Relaxed structures from a DFT study of Te on Si's site next to interstitial Cl in Si (Fd-3m)

They can include metastable forms, forms that only their symmetry keeps from distorting, and reference structures, such as a clean host or a free molecule. Many lattices were held, and may come from another functional. Learned potentials proposed many of the starting structures, and made any amorphous part.

A supercell with the defect (1 Cl, 215 Si and 1 Te atoms, charge +1), relaxed in r2SCAN:
217
Lattice="16.3327 0 0 0 0 16.3327 0 -16.3327 0" pbc="T T T"
Si 3.165 -2.282 0.598
Cl 5.111 -0.202 0.583
Si 0.667 -15.669 0.675
Si 11.594 -15.64 0.692
Si 3.403 -12.918 0.664
Si 14.301 -12.928 0.683
Si 8.999 -12.78 0.671
Si 0.682 -10.208 0.684
Si 6.138 -10.186 0.691
Si 11.62 -10.159 0.696
Si 3.396 -7.492 0.68
Si 8.851 -7.478 0.682
Si 14.271 -7.508 0.688
Si 0.573 -4.871 0.692
Si 6.111 -4.781 0.675
Si 11.572 -4.765 0.684
Si 8.864 -2.045 0.662
Si 14.286 -2.049 0.68
Te 7 -14.784 1.475
Si 15.657 -14.294 2.041
Si 2.044 -11.566 2.047
Si 12.956 -11.553 2.045
Si 4.764 -8.838 2.048
Si 10.226 -8.822 2.045
Si 15.656 -8.846 2.044
Si 2.03 -6.138 2.039
Si 7.485 -6.123 2.042
Si 12.933 -6.123 2.044
Si 4.727 -3.412 1.988
Si 10.215 -3.403 2.048
Si 15.639 -3.415 2.04
Si 2.032 -0.72 1.992
Si 12.941 -0.682 2.048
Si 10.266 -14.26 2.059
Si 7.519 -11.512 2.058
Si 4.654 -14.038 2.295
Si 7.731 -0.795 2.283
Si 3.387 -15.683 3.402
Si 14.3 -15.652 3.408
Si 0.686 -12.935 3.402
Si 11.61 -12.907 3.423
Si 3.402 -10.194 3.412
Si 8.872 -10.168 3.423
Si 14.306 -10.201 3.412
Si 0.678 -7.489 3.41
Si 6.126 -7.479 3.408
Si 11.576 -7.471 3.413
Si 3.395 -4.764 3.392
Si 8.843 -4.759 3.402
Si 14.289 -4.768 3.41
Si 0.678 -2.05 3.393
Si 6.089 -2.053 3.396
Si 11.585 -2.044 3.412
Si 9.02 -15.635 3.563
Si 6.148 -12.754 3.57
Si 2.041 -14.297 4.764
Si 7.518 -14.263 4.813
Si 12.955 -14.286 4.778
Si 10.222 -11.556 4.772
Si 15.665 -11.568 4.767
Si 2.037 -8.843 4.767
Si 7.492 -8.823 4.779
Si 12.937 -8.841 4.766
Si 4.76 -6.118 4.759
Si 10.21 -6.113 4.768
Si 15.653 -6.126 4.763
Si 2.041 -3.403 4.756
Si 7.478 -3.401 4.759
Si 12.936 -3.409 4.768
Si 4.772 -0.671 4.774
Si 15.658 -0.685 4.761
Si 4.743 -11.457 4.877
Si 10.318 -0.703 4.873
Si 0.68 -15.656 6.127
Si 6.136 -15.641 6.135
Si 3.401 -12.93 6.135
Si 14.307 -12.924 6.134
Si 0.687 -10.21 6.13
Si 11.579 -10.199 6.133
Si 3.402 -7.482 6.123
Si 8.854 -7.47 6.135
Si 14.294 -7.484 6.128
Si 0.68 -4.765 6.12
Si 6.122 -4.763 6.125
Si 11.568 -4.758 6.13
Si 3.401 -2.043 6.12
Si 8.846 -2.044 6.133
Si 14.295 -2.043 6.124
Si 11.633 -15.636 6.187
Si 8.873 -12.906 6.162
Si 6.142 -10.142 6.19
Si 4.767 -14.286 7.49
Si 10.229 -14.282 7.509
Si 15.66 -14.291 7.49
Si 2.04 -11.575 7.491
Si 12.939 -11.564 7.49
Si 7.496 -11.549 7.508
Si 4.759 -8.814 7.517
Si 10.213 -8.839 7.49
Si 15.654 -8.849 7.484
Si 2.037 -6.128 7.478
Si 7.486 -6.116 7.489
Si 12.929 -6.124 7.484
Si 4.762 -3.403 7.482
Si 10.201 -3.405 7.49
Si 15.65 -3.409 7.478
Si 2.042 -0.683 7.482
Si 7.491 -0.678 7.49
Si 12.96 -0.686 7.514
Si 3.401 -15.654 8.842
Si 8.853 -15.649 8.849
Si 6.129 -12.924 8.849
Si 3.404 -10.214 8.846
Si 0.679 -7.491 8.843
Si 3.398 -4.772 8.835
Si 14.287 -4.766 8.843
Si 0.674 -2.047 8.835
Si 6.123 -2.044 8.842
Si 11.562 -2.041 8.845
Si 14.299 -15.649 8.851
Si 0.684 -12.933 8.851
Si 11.583 -12.92 8.862
Si 8.857 -10.195 8.862
Si 14.296 -10.207 8.851
Si 6.128 -7.473 8.854
Si 11.571 -7.482 8.851
Si 8.844 -4.761 8.852
Si 2.041 -14.298 10.206
Si 7.491 -14.288 10.203
Si 12.943 -14.288 10.211
Si 4.766 -11.571 10.21
Si 10.217 -11.56 10.216
Si 15.657 -11.573 10.206
Si 2.037 -8.862 10.199
Si 7.49 -8.834 10.211
Si 12.931 -8.847 10.207
Si 4.752 -6.14 10.192
Si 10.204 -6.121 10.206
Si 15.645 -6.133 10.2
Si 2.026 -3.42 10.186
Si 7.48 -3.403 10.207
Si 12.915 -3.409 10.198
Si 4.757 -0.688 10.198
Si 10.208 -0.678 10.21
Si 15.632 -0.694 10.187
Si 0.635 -15.657 11.525
Si 6.123 -15.656 11.549
Si 6.119 -4.801 11.533
Si 3.384 -2.061 11.538
Si 11.578 -15.651 11.562
Si 3.403 -12.936 11.57
Si 8.85 -12.928 11.566
Si 14.303 -12.93 11.571
Si 0.682 -10.219 11.568
Si 6.127 -10.2 11.562
Si 11.574 -10.203 11.576
Si 3.397 -7.507 11.554
Si 8.847 -7.475 11.571
Si 14.288 -7.49 11.568
Si 0.669 -4.776 11.559
Si 11.559 -4.764 11.568
Si 8.843 -2.041 11.57
Si 14.27 -2.049 11.552
Si 1.953 -0.719 12.846
Si 4.761 -14.317 12.917
Si 10.223 -14.283 12.918
Si 15.657 -14.295 12.931
Si 2.047 -11.577 12.933
Si 7.493 -11.556 12.918
Si 12.944 -11.569 12.922
Si 15.649 -8.861 12.922
Si 4.764 -8.85 12.925
Si 10.208 -8.835 12.922
Si 2.023 -6.161 12.904
Si 7.482 -6.12 12.931
Si 12.917 -6.131 12.922
Si 4.729 -3.478 12.86
Si 10.202 -3.399 12.932
Si 15.615 -3.424 12.903
Si 7.465 -0.682 12.918
Si 12.929 -0.681 12.925
Si 3.291 -15.678 14.167
Si 6.112 -2.142 14.186
Si 8.875 -15.68 14.263
Si 14.29 -15.655 14.285
Si 0.695 -12.942 14.298
Si 6.094 -12.905 14.263
Si 11.589 -12.923 14.285
Si 3.404 -10.209 14.289
Si 8.854 -10.19 14.285
Si 14.297 -10.215 14.294
Si 0.667 -7.507 14.286
Si 6.123 -7.488 14.286
Si 11.564 -7.483 14.293
Si 3.371 -4.814 14.266
Si 8.84 -4.753 14.297
Si 14.27 -4.779 14.286
Si 0.629 -2.076 14.264
Si 11.57 -2.042 14.289
Si 4.311 -1.132 15.245
Si 7.713 -14.064 15.479
Si 12.943 -14.285 15.649
Si 10.313 -11.465 15.62
Si 7.493 -8.836 15.649
Si 12.943 -8.836 15.645
Si 15.592 -6.186 15.637
Si 4.752 -6.138 15.642
Si 1.854 -3.591 15.591
Si 15.64 -0.694 15.642
Si 2.048 -14.328 15.654
Si 15.664 -11.574 15.653
Si 4.777 -11.547 15.663
Si 2.04 -8.852 15.651
Si 10.206 -6.116 15.653
Si 7.458 -3.403 15.658
Si 12.926 -3.406 15.65
Si 10.232 -0.668 15.663
